Relaxed structures from a DFT study of the reaction Si-O + HF → Si-F + H-O of one molecule with one Si-O bond in amorphous SiOCN with 11% H (modelled as Si40O40N18C10H14)

They can include metastable forms, forms that only their symmetry keeps from distorting, and reference structures, such as a clean host or a free molecule. Many lattices were held, and may come from another functional. Learned potentials proposed many of the starting structures, and made any amorphous part.

A cell of the film with the gas or its products, at a minimum along the reaction's path (10 C, 1 F, 15 H, 18 N, 40 O and 40 Si atoms), relaxed in r2SCAN+rVV10:
124
Lattice="11.2097 -0.1051 0.1623 -0.1026 11.5566 -0.0833 0.1609 -0.0828 11.475" pbc="T T T"
H 6.23 1.859 0.144
Si 4.399 4.408 0.131
Si 5.131 7.12 0.163
C 6.124 0.778 0.333
H 10.812 6.185 0.304
O 10.263 9.09 0.415
Si 0.527 9.879 0.414
O 11.181 1.214 0.482
F 0.404 5.832 0.468
Si 3.431 9.324 0.456
Si 8.201 7.26 0.588
N 1.82 8.767 0.551
C 6.677 6.22 0.721
Si 7.896 0.378 0.917
Si 4.317 0.628 0.931
H 0.179 3.883 1.051
O 4.478 8.255 1.104
H 1.639 8.04 1.245
O 8.779 1.727 1.277
O 3.793 10.678 1.3
Si 10.368 1.741 1.756
N 4.829 4.3 1.872
N 11.19 3.211 2.039
O 8.917 7.188 2.011
O 0.487 10.462 1.959
O 4.05 1.743 2.148
O 7.76 10.986 2.165
Si 6.125 5.403 2.269
N 7.594 4.688 2.816
Si 4.48 3.07 3.082
Si 8.73 5.981 3.073
N 10.472 0.784 3.169
O 10.105 5.246 3.295
O 5.769 6.53 3.423
Si 10.861 10.754 3.449
Si 11.18 4.068 3.477
O 6.859 8.961 3.525
Si 7.882 10.22 3.584
O 5.94 2.829 3.808
H 0.737 8.001 3.838
N 9.527 9.676 3.842
O 8.413 2.144 3.923
O 1.143 5.111 3.91
Si 7.433 3.43 3.981
Si 6.654 7.57 4.339
Si 9.865 1.678 4.473
H 2.371 3.049 4.519
O 10.803 2.991 4.649
C 8.393 6.929 4.555
C 3.407 3.358 4.718
O 0.549 10.972 4.699
C 0.252 7.768 4.797
Si 9.659 8.276 4.904
O 7.402 11.095 4.896
Si 0.587 5.976 5.231
H 3.82 2.507 5.292
N 7.861 4.118 5.484
H 0.747 8.418 5.535
O 5.857 7.88 5.711
N 9.783 0.672 5.849
Si 8.69 5.613 5.758
O 4.093 6.037 5.999
Si 3.168 4.695 6.162
N 10.35 5.311 6.167
Si 8.188 0.257 6.276
O 1.725 5.496 6.29
Si 11.277 -0.06 6.352
O 9.152 8.724 6.406
O 7.391 1.643 6.617
O 0.811 1.338 6.816
Si 4.832 7.251 6.795
Si 7.756 3.206 6.929
O 7.946 6.185 7.053
O 0.042 10.479 7.29
O 4.108 8.502 7.537
O 8.228 10.874 7.508
O 3.318 3.915 7.626
H 3.224 11.391 7.564
Si 10.494 4.54 7.695
H 1.582 7.697 7.806
Si 8.608 9.309 7.81
N 9.179 3.447 7.884
O 0.547 3.706 7.94
N 6.552 3.945 7.913
O 5.508 6.433 8
Si 6.88 5.62 8.113
Si 0.599 2.11 8.251
O 7.174 8.787 8.426
N 3.132 10.933 8.464
C 1.634 8.371 8.667
Si 3.269 9.252 8.737
Si 0.287 9.625 8.715
O 10.548 5.774 8.791
O 4.752 2.18 8.982
Si 3.298 2.982 8.995
N 2.056 1.78 9.052
Si 6.145 2.946 9.247
C 9.787 8.758 9.165
N 10.403 1.595 9.432
O 7.494 1.992 9.407
Si 9.005 2.671 9.442
Si 9.526 6.798 9.505
C 7.748 6.245 9.558
H 1.496 7.754 9.568
Si 2.479 0.28 9.82
Si 7.026 7.919 9.783
O 5.504 7.768 10.213
C 0.753 10.818 10.186
O 3.74 9.459 10.318
N 5.991 3.964 10.625
Si 10.668 0.4 10.674
C 3.081 3.663 10.742
N 8.8 3.831 10.739
H 6.244 0.263 10.793
H 2.379 4.507 10.771
Si 7.41 4.934 10.849
Si 9.26 9.482 10.825
N 9.046 11.173 11.044
O 3.431 0.722 11.115
H 9.665 4.269 11.054
H 2.586 2.825 11.233
O 9.691 6.583 11.165
N 7.861 8.581 11.21
O 4.179 5.906 11.44

A cell of the film after the reaction (10 C, 1 F, 15 H, 18 N, 40 O and 40 Si atoms), relaxed in r2SCAN+rVV10:
124
Lattice="11.2097 -0.1051 0.1623 -0.1026 11.5566 -0.0833 0.1609 -0.0828 11.475" pbc="T T T"
Si 4.361 4.319 0.097
Si 5.02 7.026 0.141
F 1 8.168 0.11
O 0.124 1.191 0.35
H 6.57 2.201 0.342
C 6.367 1.128 0.366
H 10.265 8.04 0.364
O 10.129 9.02 0.425
Si 3.729 9.484 0.457
Si 0.725 9.752 0.494
Si 8.044 7.217 0.568
C 6.578 6.129 0.689
Si 4.604 0.682 0.806
O 4.781 10.644 0.911
Si 7.995 0.434 1.001
H 0.598 3.62 1.048
O 4.414 8.151 1.111
N 2.305 10.035 1.098
O 8.983 1.72 1.32
Si 10.562 1.651 1.793
N 4.797 4.198 1.84
N 0.229 3.204 1.899
O 8.708 7.211 2.02
O 0.137 10.148 2.012
H 2.346 10.507 1.992
O 4.109 1.609 2.124
O 7.751 10.997 2.217
Si 6.083 5.314 2.253
N 7.564 4.615 2.804
O 10.12 5.213 2.952
Si 8.704 5.925 3.015
Si 4.459 2.967 3.055
N 10.544 0.721 3.22
Si 11.162 4.068 3.404
O 5.739 6.443 3.406
O 6.786 8.895 3.538
Si 10.747 10.637 3.518
Si 7.785 10.171 3.619
O 5.897 2.794 3.832
H 0.675 7.931 3.844
O 8.334 2.022 3.894
O 1.067 5.114 3.918
Si 7.409 3.354 3.972
N 9.398 9.628 3.957
Si 6.626 7.477 4.323
Si 9.811 1.635 4.447
H 2.288 3.007 4.412
C 8.39 6.825 4.538
O 10.644 3.028 4.553
C 3.33 3.255 4.656
O 0.477 10.86 4.748
C 0.207 7.725 4.819
Si 9.601 8.2 4.94
O 7.286 11.047 4.921
H 3.677 2.369 5.223
Si 0.56 5.939 5.269
N 7.885 4.024 5.471
H 0.701 8.405 5.527
O 5.834 7.762 5.706
N 9.723 0.637 5.832
Si 8.673 5.532 5.761
O 4.087 5.902 5.965
Si 3.137 4.579 6.128
N 10.333 5.252 6.195
Si 8.131 0.201 6.269
O 1.71 5.409 6.291
Si 11.208 -0.102 6.369
O 9.097 8.587 6.455
O 7.346 1.584 6.626
O 0.736 1.313 6.815
Si 4.792 7.13 6.774
Si 7.76 3.132 6.928
O 7.903 6.109 7.035
O 4.043 8.359 7.521
O 11.154 10.36 7.489
O 8.194 10.803 7.49
O 3.291 3.779 7.581
H 1.471 7.756 7.571
Si 10.485 4.479 7.731
H 3.403 11.251 7.656
Si 8.547 9.24 7.817
N 9.182 3.369 7.895
N 6.541 3.879 7.881
O 0.537 3.648 8.014
O 5.462 6.331 7.994
Si 6.848 5.547 8.1
Si 0.588 2.035 8.286
O 7.097 8.73 8.409
C 1.526 8.289 8.525
N 3.182 10.78 8.526
Si 3.186 9.084 8.734
Si 0.224 9.571 8.722
O 10.499 5.721 8.825
O 4.758 2.077 8.931
N 2.064 1.638 9.038
Si 3.292 2.852 8.954
Si 6.13 2.876 9.202
C 9.711 8.719 9.189
O 7.492 1.937 9.35
H 1.368 7.547 9.318
N 10.413 1.537 9.504
Si 9.002 2.604 9.46
C 7.699 6.192 9.549
Si 9.473 6.744 9.544
Si 6.94 7.855 9.758
Si 2.513 0.152 9.855
O 5.423 7.671 10.191
C 0.752 10.691 10.196
O 3.507 9.128 10.358
N 5.936 3.911 10.561
Si 10.726 0.308 10.722
C 3.059 3.535 10.706
N 8.74 3.769 10.746
H 2.343 4.368 10.708
H 6.579 0.72 10.793
Si 7.351 4.873 10.821
Si 9.127 9.467 10.805
O 3.566 0.625 11.092
N 9.078 11.141 11.123
H 2.584 2.685 11.195
H 9.58 4.168 11.164
O 9.601 6.591 11.211
N 7.733 8.555 11.187
O 4.08 5.802 11.418
